Relaxed crystal structures

GeSe (R3m), relaxed in rev-vdW-DF2:
{"group": "R3m", "cell": {"a": 3.961, "c": 10.222}, "sites": [["Ge", "3a", 0, 0, 0.231], ["Se", "3a", 0, 0, 0.7622]]}

GeSe (P63mc), relaxed in rev-vdW-DF2:
{"group": "P6_3mc", "cell": {"a": 3.892, "c": 14.578}, "sites": [["Se", "2a", 0, 0, 0], ["Ge", "2b", "1/3", "2/3", 0.0969], ["Se", "2b", "1/3", "2/3", 0.7568], ["Ge", "2b", "1/3", "2/3", 0.3527]]}

GeSe (P63mc), relaxed in rev-vdW-DF2:
{"group": "P6_3mc", "cell": {"a": 3.789, "c": 15.534}, "sites": [["Se", "2b", "1/3", "2/3", 0], ["Ge", "2a", 0, 0, 0.0875], ["Ge", "2b", "1/3", "2/3", 0.7166], ["Se", "2b", "1/3", "2/3", 0.3043]]}

Ge2TeSe (Cm), relaxed in rev-vdW-DF2:
{"group": "Cm", "cell": {"a": 7.406, "b": 4.092, "c": 7.061, "beta": 108.66}, "sites": [["Se", "2a", 0, 0, 0], ["Te", "2a", 0.4919, 0, 0.4981], ["Ge", "2a", 0.2041, 0, 0.7513], ["Ge", "2a", 0.6959, 0, 0.2196]]}

Ge2TeS (Cm), relaxed in rev-vdW-DF2:
{"group": "Cm", "cell": {"a": 7.376, "b": 4.025, "c": 6.879, "beta": 108.79}, "sites": [["S", "2a", 0, 0, 0], ["Te", "2a", 0.4822, 0, 0.4963], ["Ge", "2a", 0.1945, 0, 0.7619], ["Ge", "2a", 0.6828, 0, 0.2101]]}

SnGeSe2 (Cm), relaxed in rev-vdW-DF2:
{"group": "Cm", "cell": {"a": 7.298, "b": 4.103, "c": 7.128, "beta": 108.8}, "sites": [["Ge", "2a", 0, 0, 0], ["Sn", "2a", 0.4893, 0, 0.4998], ["Se", "2a", 0.2147, 0, 0.7555], ["Se", "2a", 0.7037, 0, 0.223]]}

Ge4Te2SeS (Cm), relaxed in rev-vdW-DF2:
{"group": "Cm", "cell": {"a": 7.415, "b": 4.063, "c": 13.927, "beta": 109.04}, "sites": [["S", "2a", 0, 0, 0], ["Se", "2a", 0.9911, 0, 0.4989], ["Te", "2a", 0.4798, 0, 0.2434], ["Te", "2a", 0.4851, 0, 0.7526], ["Ge", "2a", 0.6805, 0, 0.1032], ["Ge", "2a", 0.1936, 0, 0.374], ["Ge", "2a", 0.6879, 0, 0.6128], ["Ge", "2a", 0.1948, 0, 0.8839]]}

Ge2TeSe (Cm), relaxed in r2SCAN:
{"group": "Cm", "cell": {"a": 7.67, "b": 4.064, "c": 6.991, "beta": 107.95}, "sites": [["Se", "2a", 0, 0, 0], ["Te", "2a", 0.4864, 0, 0.4957], ["Ge", "2a", 0.1852, 0, 0.7438], ["Ge", "2a", 0.6804, 0, 0.2148]]}

Ge2TeSe (Cm), relaxed in r2SCAN+rVV10:
{"group": "Cm", "cell": {"a": 7.481, "b": 4.054, "c": 6.981, "beta": 108.34}, "sites": [["Se", "2a", 0, 0, 0], ["Te", "2a", 0.4885, 0, 0.4969], ["Ge", "2a", 0.1942, 0, 0.7475], ["Ge", "2a", 0.6874, 0, 0.2171]]}
